Relaxed surfaces of Hg4CdTe5 (P21)

Miller indices refer to the conventional cell with roughly a = 16.4 Å, b = 7.5 Å, c = 19.9 Å, beta = 110.5°. A slab's termination, or an adsorbate's site, needn't be the most stable one. Unless it was free, the lattice is the bulk crystal's, which may come from another functional.

A (001) slab (6 Cd, 24 Hg and 30 Te atoms), relaxed in r2SCAN+rVV10:
60
Lattice="7.5423 0 0 0 16.4395 0 0 0 30.6504" pbc="T T F"
Te 0.856 14.924 6.988
Te 4.656 12.123 7.792
Hg 3.424 14.591 7.895
Te 0.829 2.907 7.979
Hg 7.242 12.887 8.417
Hg 3.353 2.641 8.948
Hg 0.284 0.372 8.996
Te 4.822 0.278 9.064
Te 0.831 7.294 9.071
Hg 0.275 4.714 10.029
Hg 3.367 7.083 10.051
Te 4.813 4.703 10.151
Hg 3.7 11.876 10.394
Te 0.903 11.499 10.506
Te 4.696 9.213 11.244
Hg 7.494 8.725 11.256
Te 0.969 16.085 11.61
Hg 3.817 16.074 11.629
Hg 0.001 13.486 12.232
Te 4.711 13.526 12.427
Te 0.981 4.108 12.685
Cd 3.819 4.08 12.721
Cd 0.007 1.565 13.432
Te 4.735 1.542 13.512
Hg 3.792 8.47 13.78
Te 0.946 8.547 13.855
Te 4.734 5.943 14.624
Cd 0.013 5.995 14.559
Te 0.898 13.025 14.9
Hg 3.692 12.813 14.997
Hg 7.463 10.526 15.653
Te 4.669 10.313 15.75
Te 0.963 0.956 16.026
Cd 3.784 0.903 16.091
Te 4.717 14.791 16.796
Hg 0.021 14.868 16.87
Te 0.964 5.356 17.138
Cd 3.778 5.333 17.218
Cd 0.047 2.818 17.929
Te 4.752 2.79 17.966
Te 0.94 9.812 18.224
Hg 3.772 9.852 18.418
Hg 0.046 7.264 19.021
Te 4.741 7.253 19.041
Te 0.925 14.125 19.407
Hg 3.723 14.613 19.394
Te 4.674 11.839 20.144
Hg 7.471 11.462 20.256
Te 1.042 2.196 20.5
Hg 4.046 2.185 20.622
Hg 7.139 16.255 20.6
Te 1.051 6.621 21.586
Te 4.602 16.044 21.58
Hg 7.124 4.257 21.703
Hg 4.055 6.526 21.655
Hg 3.471 10.451 22.234
Te 4.6 3.991 22.671
Hg 7.195 8.747 22.755
Te 0.885 11.215 22.858
Te 4.628 8.414 23.663

A (10-1) slab (6 Cd, 24 Hg and 30 Te atoms), relaxed in r2SCAN+rVV10:
60
Lattice="7.5423 0 0 0 20.9412 0 0 0 28.4387" pbc="T T F"
Te 0.857 5.818 7.065
Te 0.808 10.315 7.881
Te 4.625 3.018 8.028
Hg 3.41 5.486 8.019
Hg 7.178 3.866 8.563
Te 0.843 14.72 8.745
Hg 3.352 10.064 8.804
Te 4.817 7.707 8.992
Hg 0.277 7.808 8.958
Hg 3.404 14.634 9.735
Hg 0.262 12.202 9.864
Te 4.808 12.213 9.851
Te 1.049 2.714 10.701
Te 4.616 16.923 10.687
Hg 4.048 2.622 10.755
Hg 7.192 15.954 10.877
Te 4.609 20.898 11.363
Te 1.012 7.241 11.615
Cd 3.849 7.213 11.596
Hg 7.143 0.715 11.996
Cd 0.08 4.704 12.447
Te 4.785 4.703 12.492
Te 1.007 11.763 12.528
Hg 3.869 11.759 12.469
Hg 3.69 16.09 13.187
Cd 0.036 9.251 13.342
Te 4.764 9.21 13.364
Te 0.876 16.282 13.358
Hg 3.963 20.648 14.049
Te 1.027 20.667 14.179
Te 4.798 13.725 14.26
Hg 0.192 13.745 14.39
Te 0.993 4.241 15.074
Cd 3.807 4.201 15.097
Te 4.647 18.111 15.08
Hg 7.461 18.302 15.251
Te 4.778 1.688 15.91
Te 1.014 8.748 15.947
Hg 0.098 1.692 15.97
Cd 3.851 8.747 15.992
Hg 3.372 12.736 16.443
Cd 0.078 6.238 16.842
Te 4.783 6.21 16.824
Te 0.838 13.494 17.076
Hg 3.421 18.439 17.562
Te 4.82 10.738 17.737
Hg 0.277 10.829 17.684
Te 0.845 17.47 17.752
Te 1.037 1.238 18.588
Hg 4.033 1.249 18.574
Hg 7.175 19.759 18.704
Te 1.045 5.744 19.446
Hg 4.048 5.643 19.48
Hg 7.123 3.388 19.635
Te 4.614 19.673 19.694
Hg 3.407 9.586 19.876
Hg 7.182 7.966 20.42
Te 0.854 10.434 20.411
Te 4.579 3.136 20.558
Te 4.628 7.634 21.374

A (11-1) slab (12 Cd, 48 Hg and 60 Te atoms), relaxed in r2SCAN+rVV10 with the first 43 atoms held:
120
Lattice="18.0871 0 0 8.6717 19.0614 0 0 0 27.9545" pbc="T T F"
Hg 20.058 16.787 11.568
Te 17.618 18.097 11.567
Hg 6.027 6.647 11.8
Te 5.221 9.4 11.847
Hg 5.441 2.848 11.929
Te 16.416 13.695 12.022
Te 3.775 5.046 12.133
Hg 19.17 13.125 12.34
Te 15.255 9.234 12.426
Hg 12.703 16.502 12.396
Hg 16.873 4.595 12.649
Hg 17.94 8.424 12.812
Te 14.099 4.754 12.937
Cd 11.195 12.77 12.99
Te 10.216 15.419 13.082
Cd 10.085 8.243 13.382
Te 9.133 10.906 13.44
Te 20.645 15.08 13.663
Te 7.969 6.446 13.849
Te 19.225 10.714 13.894
Hg 8.999 3.831 14.03
Hg 23.61 14.458 14.06
Te 6.826 2.018 14.178
Hg 21.914 10.078 14.179
Hg 16.609 18.344 14.191
Te 18.263 6.193 14.444
Hg 15.265 14.181 14.576
Te 14.279 16.825 14.669
Hg 3.103 5.444 14.853
Cd 14.102 9.733 14.95
Te 13.12 12.375 15.001
Te 24.478 16.912 14.968
Te 11.991 7.914 15.448
Hg 12.845 5.245 15.627
Te 23.314 12.138 15.577
Hg 8.962 16.069 15.738
Te 10.992 3.165 15.835
Te 4.076 7.809 15.944
Cd 7.934 11.477 15.927
Hg 19.004 15.734 15.873
Te 18.605 18.455 16.127
Te 2.745 3.067 16.214
Hg 6.75 7.039 16.348
Te 4.36 8.709 7.06
Te 9.855 0.536 7.215
Te 2.963 4.513 7.333
Te 17.183 15.226 7.686
Hg 6.604 9.801 7.881
Hg 12.231 1.277 8.091
Te 15.98 11.004 8.143
Te 9.281 15.439 8.121
Hg 19.224 16.963 8.108
Hg 5.383 4.835 8.426
Te 14.852 6.646 8.526
Hg 18.065 12.773 8.627
Te 8.598 11.342 8.736
Hg 11.681 16.073 8.946
Cd 16.859 8.563 9.007
Te 14.559 1.836 9.193
Te 7.271 6.678 9.174
Hg 16.224 4.52 9.326
Te 21.715 16.889 9.318
Te 5.955 2.073 9.362
Hg 8.556 1.286 9.646
Hg 21.655 9.029 9.614
Hg 20.015 5.047 9.76
Hg 21.885 14.226 9.908
Cd 10.83 10.217 10.034
Te 20.343 11.999 9.963
Te 13.767 17.319 10.035
Hg 9.232 5.249 10.295
Te 19.167 7.8 10.331
Hg 16.254 15.891 10.27
Te 12.338 12.505 10.419
Te 18.078 3.121 10.683
Cd 14.961 11.543 10.737
Hg 8.758 15.084 10.724
Te 11.16 7.601 10.841
Hg 12.993 3.107 11.011
Cd 13.917 7.045 11.215
Hg 7.31 11.213 11.241
Te 10.221 2.997 11.372
Te 24.343 13.88 11.427
Te 10.501 18.328 16.531
Hg 18.985 11.044 16.569
Te 17.224 13.695 16.573
Hg 5.661 2.777 16.705
Te 16.259 9.455 16.783
Hg 16.997 6.681 17.001
Te 9.323 13.644 17.111
Te 15.089 4.606 17.305
Hg 13.078 17.358 17.364
Hg 23.692 16.477 17.55
Te 8.124 9.227 17.558
Cd 12.12 12.935 17.581
Hg 9.442 4.547 17.651
Te 21.319 14.994 17.779
Hg 19.923 4.764 18.006
Cd 10.821 8.516 18.003
Hg 16.683 18.485 18.06
Te 6.784 4.884 18.16
Hg 22.36 12.216 18.304
Hg 14.249 10.036 18.385
Te 5.607 0.557 18.525
Hg 8.956 17.637 18.546
Hg 15.804 14.979 18.559
Hg 13.118 5.537 18.804
Hg 21.169 8.239 18.762
Te 20.026 10.881 19.003
Te 13.108 15.107 19.032
Cd 7.588 13.957 19.226
Te 18.7 6.705 19.266
Te 11.945 10.733 19.435
Hg 19.426 15.918 19.37
Te 10.739 6.223 19.69
Cd 6.351 9.567 19.732
Te 25.055 16.65 19.995
Te 17.135 16.718 20.374
Te 5.973 12.226 20.538
Te 4.912 7.493 20.627

A (11-1) slab (18 Cd, 72 Hg and 90 Te atoms), relaxed in r2SCAN+rVV10 with the first 45 atoms held:
180
Lattice="18.0871 0 0 8.6717 19.0614 0 0 0 34.6588" pbc="T T F"
Cd 14.102 9.733 14.95
Te 13.12 12.375 15.001
Te 24.478 16.912 14.968
Te 11.991 7.914 15.448
Hg 12.845 5.245 15.627
Te 23.314 12.138 15.577
Hg 8.962 16.069 15.738
Te 10.992 3.165 15.835
Te 4.076 7.809 15.944
Cd 7.934 11.477 15.927
Hg 19.004 15.734 15.873
Te 18.605 18.455 16.127
Te 2.745 3.067 16.214
Hg 6.75 7.039 16.348
Hg 5.5 2.833 16.532
Hg 18.298 11.091 16.509
Te 10.346 18.363 16.531
Te 17.186 13.753 16.584
Hg 16.587 6.718 16.66
Te 16.023 9.429 16.977
Te 9.23 13.667 17.167
Hg 12.878 17.451 17.186
Te 14.959 4.61 17.371
Cd 11.952 12.966 17.493
Hg 23.588 16.461 17.509
Te 8.12 9.198 17.575
Hg 9.669 4.555 17.765
Te 6.906 4.773 18.024
Cd 10.803 8.458 17.969
Hg 22.165 12.794 18.105
Te 21.098 15.363 18.059
Te 5.801 0.467 18.272
Hg 16.912 18.217 18.273
Hg 20.969 8.078 18.504
Hg 2.296 4.279 18.633
Te 20.162 10.831 18.552
Te 13.271 15.126 18.727
Te 18.717 6.476 18.837
Hg 16.025 14.556 19.045
Te 12.11 10.665 19.13
Hg 9.558 17.933 19.101
Hg 13.728 6.026 19.353
Hg 14.794 9.855 19.517
Te 10.954 6.185 19.642
Cd 8.05 14.2 19.694
Te 4.331 8.936 7.087
Te 9.904 0.478 7.26
Te 3.018 4.551 7.434
Te 17.067 15.209 7.655
Hg 6.596 9.963 7.964
Te 15.976 10.903 8.059
Te 9.258 15.678 8.097
Hg 19.161 16.872 8.118
Hg 5.098 6.013 8.17
Hg 12.188 1.248 8.356
Te 14.883 6.55 8.514
Hg 17.984 12.75 8.549
Te 8.648 11.43 8.77
Cd 16.876 8.482 8.962
Hg 11.628 16.354 8.962
Te 7.464 6.851 9.193
Te 6.372 2.403 9.281
Te 21.631 16.861 9.35
Te 14.478 1.822 9.535
Hg 16.173 4.442 9.497
Hg 21.381 9.139 9.616
Hg 8.491 0.714 9.746
Hg 8.406 4.419 9.927
Hg 20.099 4.665 9.921
Te 20.278 12.051 9.896
Cd 10.873 10.165 10.005
Hg 21.954 14.198 9.96
Hg 16.058 15.689 10.239
Te 13.752 17.407 10.163
Te 19.133 7.621 10.292
Te 12.326 12.515 10.274
Cd 14.897 11.46 10.619
Te 11.056 7.535 10.698
Hg 8.764 15.168 10.678
Te 18.02 3.055 10.914
Cd 13.811 7.2 11.1
Te 10.221 2.918 11.336
Hg 12.975 3.35 11.256
Hg 7.368 11.269 11.295
Te 24.375 13.921 11.421
Hg 20.029 16.78 11.628
Te 17.487 17.825 11.679
Hg 5.642 2.965 11.845
Hg 6.153 6.875 11.767
Te 5.148 9.528 11.751
Te 16.33 13.545 12.007
Te 3.913 5.138 12.127
Hg 19.091 13.057 12.328
Te 15.235 9.272 12.396
Hg 12.585 16.489 12.471
Hg 17.957 8.504 12.689
Hg 16.988 4.713 12.857
Cd 11.295 12.66 12.865
Te 14.207 5.072 12.999
Te 10.176 15.31 13.077
Cd 10.167 8.166 13.278
Te 9.169 10.851 13.446
Te 20.621 15.008 13.657
Hg 9.155 3.827 13.844
Te 8.004 6.418 13.857
Te 19.246 10.701 13.922
Hg 23.589 14.462 14.07
Te 6.853 2.093 14.164
Hg 21.951 10.057 14.18
Hg 16.48 18.466 14.332
Te 18.366 6.372 14.521
Hg 15.274 14.161 14.566
Te 14.265 16.784 14.706
Hg 3.138 5.424 14.832
Te 25.168 16.841 19.747
Cd 6.898 9.639 20.09
Te 5.99 12.33 20.114
Te 17.45 16.531 20.371
Te 16.259 12.097 20.507
Te 4.756 7.886 20.608
Hg 5.791 5.254 20.725
Hg 4.686 0.844 20.846
Hg 20.405 15.774 20.792
Te 3.583 3.499 20.973
Hg 18.986 11.202 21.037
Te 15.081 7.636 21.192
Hg 12.092 15.653 21.271
Te 11.08 18.282 21.418
Hg 18.091 6.994 21.505
Cd 10.953 11.164 21.611
Te 9.95 13.814 21.748
Te 21.281 18.266 21.718
Hg 9.657 6.743 22.175
Te 8.801 9.425 22.205
Hg 23.92 17.472 22.264
Te 20.072 13.513 22.407
Hg 15.604 17.141 22.453
Te 7.801 4.693 22.572
Cd 22.79 12.841 22.563
Te 6.76 0.803 22.787
Te 17.786 4.506 22.815
Te 18.844 9.223 22.958
Hg 21.524 8.346 23.13
Te 16.713 0.685 23.192
Hg 15.977 12.393 23.154
Te 14.007 15.049 23.272
Te 13.099 10.935 23.479
Hg 2.461 4.198 23.579
Hg 13.719 8.172 23.719
Te 24.188 15.043 23.735
Te 11.88 6.052 23.925
Hg 9.813 18.793 24.139
Te 4.901 10.602 24.228
Cd 8.852 14.373 24.299
Hg 20.538 17.804 24.305
Hg 6.296 6.037 24.423
Te 18.115 16.396 24.4
Hg 16.76 6.168 24.597
Hg 4.848 0.834 24.718
Cd 7.595 9.978 24.765
Te 3.642 6.278 24.995
Hg 11.066 11.497 25.065
Hg 19.07 13.75 25.211
Hg 12.597 16.378 25.243
Hg 23.853 18.976 25.188
Te 2.45 1.929 25.3
Hg 9.93 6.979 25.441
Te 16.65 12.436 25.727
Te 9.905 16.516 25.751
Cd 22.509 15.303 25.891
Te 15.428 7.961 25.997
Hg 16.229 17.301 26.008
Hg 17.641 9.82 26.057
Te 8.775 12.177 26.161
Te 7.606 7.685 26.448
Cd 21.221 10.965 26.383
Te 21.925 17.992 26.719
Te 13.952 18.105 27.04
Te 20.913 13.604 27.287
Te 19.786 8.918 27.382

A (100) slab (6 Cd, 24 Hg and 30 Te atoms), relaxed in r2SCAN+rVV10 with the first 25 atoms held:
60
Lattice="7.5423 0 0 0 19.8771 0 0 0 29.5253" pbc="T T F"
Te 0.829 19.772 11.744
Te 4.798 14.686 12.017
Hg 0.196 14.835 12.166
Te 0.961 12.129 12.333
Hg 3.803 12.062 12.318
Te 4.72 6.798 12.928
Hg 0.028 6.707 13.009
Te 0.92 4.076 13.167
Hg 3.688 4.323 13.687
Te 0.843 16.663 14.144
Hg 3.374 15.664 14.2
Cd 0.004 11.046 14.749
Te 4.732 10.993 14.775
Te 0.958 8.403 15.076
Cd 3.777 8.357 15.066
Hg 7.143 3.702 15.58
Te 4.599 2.726 15.742
Hg 0.28 15.332 16.535
Te 4.816 15.256 16.563
Te 0.983 12.635 16.875
Cd 3.823 12.629 16.873
Cd 0.051 7.248 17.479
Te 4.754 7.242 17.477
Hg 4.051 4.545 17.817
Te 1.044 4.621 17.789
Te 4.597 14.209 7.298
Te 0.859 11.365 7.58
Hg 7.179 13.774 8.137
Te 4.627 6.194 8.213
Hg 3.439 11.964 8.366
Te 0.907 3.536 8.51
Te 4.577 18.334 8.754
Hg 7.217 5.932 9.131
Hg 3.482 3.989 9.456
Hg 3.822 15.704 9.568
Te 0.918 15.787 9.58
Hg 6.988 18.22 9.989
Hg 7.474 10.696 10.11
Te 4.668 10.344 10.259
Hg 3.641 7.59 10.39
Hg 3.306 0.07 10.552
Te 0.867 7.955 10.595
Hg 7.4 2.354 10.771
Te 4.64 2.442 11.408
Te 0.817 17.068 18.686
Hg 3.4 16.17 18.796
Te 4.741 11.455 19.269
Cd 0.037 11.617 19.354
Te 0.972 8.938 19.551
Cd 3.811 8.791 19.665
Hg 7.183 4.266 20.178
Te 4.597 3.371 20.304
Hg 7.318 15.221 20.442
Hg 3.413 13.348 20.852
Te 4.685 15.775 21.224
Hg 7.195 7.474 21.544
Hg 3.546 5.573 21.579
Te 0.824 12.985 21.667
Te 4.605 8.028 22.24
Te 0.917 5.192 22.462

A (110) slab (12 Cd, 48 Hg and 60 Te atoms), relaxed in r2SCAN+rVV10 with the first 45 atoms held:
120
Lattice="18.0871 0 0 -6.2702 18.8622 0 0 0 27.72" pbc="T T F"
Te 5.89 1.848 11.336
Te 12.278 10.161 11.529
Hg 8.645 1.516 11.551
Hg 15.99 4.092 11.562
Cd -3.747 12.063 11.771
Hg 6.972 9.125 11.926
Te 4.283 9.82 11.886
Hg 5.116 16.323 11.87
Te 15.136 6.65 12.343
Te 2.676 17.548 12.335
Cd -0.84 8.528 12.524
Hg -2.239 15.762 12.543
Te 7.221 6.376 12.77
Te -4.726 14.506 12.8
Hg 9.895 5.513 12.873
Te 0.018 2.878 12.966
Hg 1.645 5.102 13.051
Te 5.703 13.983 13.222
Hg 12.814 2.687 13.315
Hg 8.668 13.26 13.372
Te -1.822 10.979 13.51
Te 10.051 2.799 13.635
Hg 0.323 12.818 13.755
Hg 5.441 2.121 14.028
Te 8.372 10.553 13.965
Cd 11.079 9.81 14.057
Te 1.081 7.523 14.311
Hg 3.356 9.243 14.464
Te 11.265 7.094 14.788
Te -0.663 15.256 14.782
Cd 13.949 6.263 14.893
Hg 1.667 16.846 14.875
Te 3.775 4.102 15
Te 9.536 15.232 15.093
Hg 16.873 3.498 15.322
Hg 6.027 5.717 15.258
Te 2.244 11.704 15.48
Hg 4.062 13.808 15.52
Hg 12.107 14.17 15.513
Te 14.099 3.543 15.648
Te 6.826 0.545 15.836
Cd -2.99 10.646 16.05
Te 12.375 11.416 15.995
Hg 8.999 2.293 16.342
Te 5.221 8.273 16.281
Te 11.505 11.674 6.769
Te 4.414 8.172 7.231
Te 2.028 16.25 7.554
Te 14.18 8.156 7.785
Cd 13.885 10.947 7.899
Te 12.46 16.009 8.017
Te 6.712 5.312 8.082
Hg 5.757 10.308 8.164
Hg 8.376 3.257 8.375
Te 5.148 12.968 8.495
Hg 4.435 16.689 8.46
Te -1.224 4.545 8.664
Cd -1.524 7.324 8.805
Te 10.091 1.343 9.049
Hg 8.659 6.959 9.126
Hg -3.269 16.436 9.063
Hg 10.857 11.065 9.266
Te -2.613 12.796 9.256
Hg 1.208 4.914 9.547
Te 8.273 9.635 9.489
Hg 7.306 14.282 9.558
Hg 3.424 8.206 9.734
Te 6.761 17.073 9.738
Hg 11.804 3.347 9.981
Te 0.45 8.88 10.008
Cd -0.304 11.547 9.99
Hg 1.407 16.007 10.207
Te 11.065 5.992 10.297
Cd 13.358 7.794 10.415
Hg 11.954 14.956 10.417
Te -1.214 17.241 10.547
Te 9.6 13.388 10.742
Hg 6.274 4.542 10.867
Te 3.385 5.56 10.89
Te 14.076 2.114 10.976
Hg 4.308 12.601 11.171
Te 1.512 13.3 11.243
Hg 7.653 9.905 16.593
Te 15.27 7.915 16.795
Te 3.651 16.229 16.758
Hg 0.029 7.327 16.942
Te 8.051 4.859 17.03
Te -4.557 16.117 17.04
Te 6.406 12.538 17.051
Te 0.329 4.489 17.415
Cd 10.211 6.746 17.403
Hg 8.867 13.919 17.397
Hg -1.91 15.241 17.408
Te 11.144 1.12 17.737
Te 2.686 0.65 17.797
Hg 3.232 3.275 17.8
Te -1.429 12.317 17.753
Hg 1.387 11.229 18.129
Hg 3.564 7.425 18.323
Hg 5.295 0.152 18.386
Cd 11.161 10.807 18.54
Hg 1.802 15.398 18.584
Hg 12.886 3.208 18.73
Te 9.063 8.969 18.704
Hg 12.099 14.672 18.727
Hg 16.597 3.296 18.939
Cd 13.515 7.641 18.93
Hg 4.584 12.718 18.941
Hg 6.416 4.046 19.096
Te 1.172 8.65 19.09
Hg 9.057 1.274 19.356
Hg -3.153 11.199 19.4
Te 11.764 5.617 19.454
Te -0.555 16.406 19.498
Te 3.973 5.122 19.769
Te 10.123 13.242 19.765
Te 14.811 1.842 20.128
Te 2.287 13.028 20.178
Te 6.723 1.664 20.506
Te 13.006 9.864 20.583

A (110) slab (18 Cd, 72 Hg and 90 Te atoms), relaxed in r2SCAN+rVV10 with the first 48 atoms held:
180
Lattice="18.0871 0 0 -6.2702 18.8622 0 0 0 34.495" pbc="T T F"
Te 11.265 7.094 14.788
Te -0.663 15.256 14.782
Cd 13.949 6.263 14.893
Hg 1.667 16.846 14.875
Te 3.775 4.102 15
Te 9.536 15.232 15.093
Hg 16.873 3.498 15.322
Hg 6.027 5.717 15.258
Te 2.244 11.704 15.48
Hg 4.062 13.808 15.52
Hg 12.107 14.17 15.513
Te 14.099 3.543 15.648
Te 6.826 0.545 15.836
Cd -2.99 10.646 16.05
Te 12.375 11.416 15.995
Hg 8.999 2.293 16.342
Te 5.221 8.273 16.281
Hg 7.223 10.268 16.561
Te 3.663 16.262 16.725
Hg -0.147 7.019 16.836
Te 15.255 7.913 16.763
Te 7.969 4.802 17.102
Te -4.596 16.032 17.069
Cd 10.085 6.647 17.304
Hg 8.646 13.907 17.307
Te 6.156 12.685 17.432
Hg -2.064 14.947 17.357
Te 0.175 4.354 17.568
Hg 3.103 3.508 17.684
Te 10.992 1.028 17.792
Te -1.671 12.226 17.971
Te 2.745 0.802 18.111
Hg 1.083 11.58 18.065
Hg 5.5 0.47 18.326
Hg 12.845 3.047 18.337
Te 9.133 9.115 18.304
Cd 11.195 11.017 18.546
Hg 1.97 15.277 18.645
Hg 3.827 8.079 18.701
Te 1.138 8.774 18.661
Te 11.991 5.605 19.118
Te -0.469 16.502 19.11
Cd 14.102 7.482 19.3
Hg 12.703 14.717 19.318
Te 4.076 5.33 19.545
Hg 6.75 4.467 19.648
Te 10.216 13.461 19.575
Te 14.959 1.833 19.741
Te 11.441 11.544 7.103
Te 4.3 8.083 7.302
Te 1.739 16.441 7.454
Hg 11.99 14.082 7.606
Te 14.099 8.027 7.792
Te 12.357 16.672 7.819
Hg 5.048 10.521 7.951
Te 6.827 5.329 8.111
Cd 13.894 10.74 8.21
Hg 8.429 3.237 8.407
Te -1.134 4.574 8.519
Te 5.003 13.139 8.506
Hg 4.141 16.62 8.488
Cd -1.543 7.342 8.805
Te 10.121 1.289 8.994
Hg 8.763 7.033 9.174
Te -2.672 12.799 9.212
Te 8.053 9.678 9.269
Hg -3.537 16.537 9.267
Hg 1.244 4.933 9.572
Hg 7.323 14.063 9.612
Te 6.5 16.926 9.715
Hg 10.327 11.263 9.765
Hg 3.626 7.997 9.924
Hg 0.847 15.725 9.917
Hg 11.78 3.298 9.97
Te 0.452 8.85 9.97
Cd -0.405 11.471 10.001
Te 11.031 5.938 10.384
Cd 13.278 7.731 10.462
Te 9.774 13.872 10.69
Te -1.463 17.132 10.813
Hg 6.434 4.634 10.902
Te 14.073 2.129 10.982
Te 3.394 5.403 11.02
Hg 4.167 12.616 11.204
Te 1.385 13.26 11.204
Te 6.051 1.948 11.307
Hg 16.059 4.116 11.272
Te 12.278 10.152 11.516
Hg 8.774 1.19 11.572
Cd -3.882 12.259 11.764
Hg 7.071 9.383 11.854
Te 4.282 9.84 11.918
Hg 4.91 16.221 11.893
Te 2.407 17.293 12.194
Te 15.117 6.618 12.307
Cd -0.909 8.566 12.451
Te 12.984 14.571 12.719
Te 7.194 6.534 12.772
Hg -2.6 15.566 12.802
Te -0.028 2.951 12.916
Hg 9.797 5.475 12.982
Hg 8.742 13.326 13.245
Te 5.691 13.903 13.198
Hg 12.831 2.715 13.337
Hg 1.588 5.158 13.26
Te -1.915 11.017 13.452
Te 10.041 2.745 13.611
Hg 0.27 12.812 13.798
Hg 5.505 2.151 13.997
Te 8.408 10.631 13.983
Cd 11.099 9.814 14.05
Te 0.998 7.629 14.321
Hg 3.329 9.237 14.503
Hg -1.18 3.824 20.036
Te 2.558 12.946 19.977
Hg 5.542 12.228 20.15
Hg 9.892 1.691 20.189
Te 13.15 9.95 20.239
Te 7.04 1.745 20.29
Hg -2.826 11.84 20.555
Te 5.262 9.487 20.735
Hg 2.297 1.074 20.805
Cd 7.967 8.702 20.841
Te -2.097 6.386 21.081
Hg 0.115 8.121 21.192
Te -3.732 14.317 21.547
Cd 10.794 5.225 21.666
Te 8.087 6.014 21.654
Hg -1.464 16.196 21.725
Hg 2.682 4.735 21.949
Hg 13.644 2.517 22.008
Te 0.624 2.92 22.038
Te 6.423 14.095 21.989
Hg 0.793 12.834 22.168
Hg 9.033 13.02 22.16
Te -0.903 10.637 22.251
Te 10.935 2.541 22.585
Cd 11.954 9.562 22.724
Hg 5.886 1.26 22.834
Te -2.687 18.464 22.81
Te 9.209 10.289 22.871
Te 2.05 7.289 23.032
Hg 4.491 8.94 23.392
Te 0.494 15.205 23.519
Te 12.137 6.856 23.567
Te 4.849 3.805 23.66
Hg 14.987 6.249 23.733
Te 10.395 15.021 23.723
Te 3.236 11.546 23.766
Hg 13.043 14.181 24.11
Te 15.241 3.415 24.176
Cd 6.942 5.659 24.252
Hg 5.731 12.753 24.277
Te 7.949 0.111 24.447
Te 13.478 11.255 24.467
Te 11.265 18.54 24.719
Hg -1.827 10.212 24.895
Hg 0.407 6.462 25.082
Hg -0.093 2.219 25.294
Hg -1.367 14.394 25.325
Cd 8.005 9.706 25.43
Hg 8.982 13.618 25.45
Te 5.846 7.938 25.51
Hg -4.295 17.928 25.497
Hg 9.584 2.142 25.647
Hg 1.4 11.683 25.648
Hg 13.373 2.337 25.73
Cd 10.358 6.558 25.678
Hg 3.305 3.061 25.787
Te -1.997 7.625 25.867
Hg 5.83 0.275 26.008
Hg 11.783 10.125 26.136
Te 8.549 4.613 26.302
Te -3.758 15.271 26.303
Te 7.072 12.197 26.617
Te 0.974 4.28 26.71
Te -0.879 12.01 26.917
Te 11.618 0.927 27.026
Te 3.571 0.705 27.297
Te 9.914 8.762 27.388

A (110) slab (12 Cd, 48 Hg and 60 Te atoms), relaxed in r2SCAN+rVV10 with the first 44 atoms held:
120
Lattice="18.0871 0 0 -6.2702 18.8622 0 0 0 27.6966" pbc="T T F"
Te 14.41 8.14 11.683
Te 2.482 16.302 11.677
Cd -0.993 7.308 11.788
Hg 4.812 17.892 11.771
Te 6.92 5.148 11.896
Te -5.406 16.277 11.989
Hg 1.932 4.543 12.218
Hg 9.172 6.763 12.153
Te 5.389 12.75 12.376
Hg 7.207 14.854 12.416
Hg -2.835 15.215 12.409
Te -0.843 4.589 12.544
Te 9.971 1.59 12.731
Cd 0.155 11.692 12.945
Te -2.567 12.462 12.89
Hg 12.144 3.338 13.237
Te 8.366 9.319 13.176
Hg 10.368 11.313 13.456
Te 6.808 17.308 13.62
Hg 2.998 8.064 13.732
Te 0.313 8.959 13.658
Te 11.114 5.847 13.997
Te -1.451 17.078 13.965
Cd 13.231 7.692 14.2
Hg 11.791 14.953 14.203
Te 9.301 13.731 14.327
Hg 1.082 15.992 14.253
Te 3.321 5.399 14.463
Hg 6.248 4.553 14.579
Te 14.137 2.074 14.688
Te 1.474 13.272 14.866
Te 5.89 1.848 15.006
Hg 4.228 12.626 14.961
Hg 8.645 1.516 15.221
Hg 15.99 4.092 15.233
Te 12.278 10.161 15.2
Cd -3.747 12.063 15.442
Hg 5.116 16.323 15.541
Hg 6.972 9.125 15.597
Te 4.283 9.82 15.557
Te 15.136 6.65 16.014
Te 2.676 17.548 16.006
Cd -0.84 8.528 16.195
Hg -2.239 15.762 16.214
Te 1.722 17.65 6.784
Te 14.243 6.881 6.899
Te 6.08 6.196 7.197
Te 12.33 14.64 7.215
Te -0.915 3.17 7.555
Te 4.538 14.181 7.812
Hg 4.179 16.994 7.769
Cd -2.022 8.536 8.102
Te 9.139 3.166 8.189
Hg -3.392 15.148 8.204
Te -2.835 11.212 8.258
Hg 8.455 6.275 8.379
Te 7.383 10.371 8.581
Hg 1.433 3.591 8.655
Hg 6.904 13.078 8.669
Hg 11.546 3.392 9.219
Te 0.253 7.323 9.222
Te 5.771 18.819 9.188
Hg 1.292 16.863 9.263
Cd -0.908 12.709 9.447
Hg 13.66 6.528 9.462
Hg 7.51 16.867 9.473
Hg 4.94 6.366 9.63
Te 10.575 7.298 9.736
Hg 9.908 10.051 9.653
Te -1.302 15.474 9.82
Hg 11.929 14.69 9.894
Hg 16.449 3.773 10.029
Te 8.825 14.658 10.032
Cd 1.831 9.323 10.148
Te 3.585 3.806 10.192
Te 1.541 12.038 10.501
Hg 3.784 14.09 10.476
Te 13.606 3.937 10.792
Hg 8.58 3.177 10.896
Cd 14.23 10.857 10.854
Te 11.56 11.838 10.922
Te 4.288 8.53 11.257
Hg 6.58 10.359 11.266
Te 7.243 6.391 16.441
Te -4.74 14.482 16.468
Te 0.102 2.867 16.603
Hg 10.141 6.01 16.592
Hg 2.095 4.849 16.942
Hg 8.216 14.172 16.935
Te 5.427 14.017 17.039
Hg 13.092 2.718 17.111
Te 10.232 3.008 17.064
Te -1.73 11.023 17.142
Te 8.524 10.901 17.313
Hg 0.477 13.099 17.503
Hg 5.376 2.104 17.687
Te 1.323 7.554 17.798
Cd 11.107 9.746 17.776
Hg 3.452 9.798 18.214
Hg 16.332 3.338 18.412
Hg 5.405 6.123 18.505
Cd 13.784 6.453 18.552
Te -0.844 15.293 18.563
Hg 8.644 1.718 18.742
Te 9.682 15.644 18.663
Hg 1.463 16.866 18.673
Hg 11.362 13.614 18.847
Te 11.089 7.15 18.857
Te 3.783 3.978 19.014
Hg 6.962 9.649 19.011
Cd 14.606 10.331 19.125
Te 13.965 3.701 19.543
Hg -0.728 7.669 19.451
Te 1.921 11.701 19.499
Hg 3.258 14.029 19.687
Te 6.54 0.551 19.764
Te 12.173 11.29 19.936
Te 4.997 8.338 20.19
Te 3.727 16.551 20.216
Te 15.046 7.984 20.661
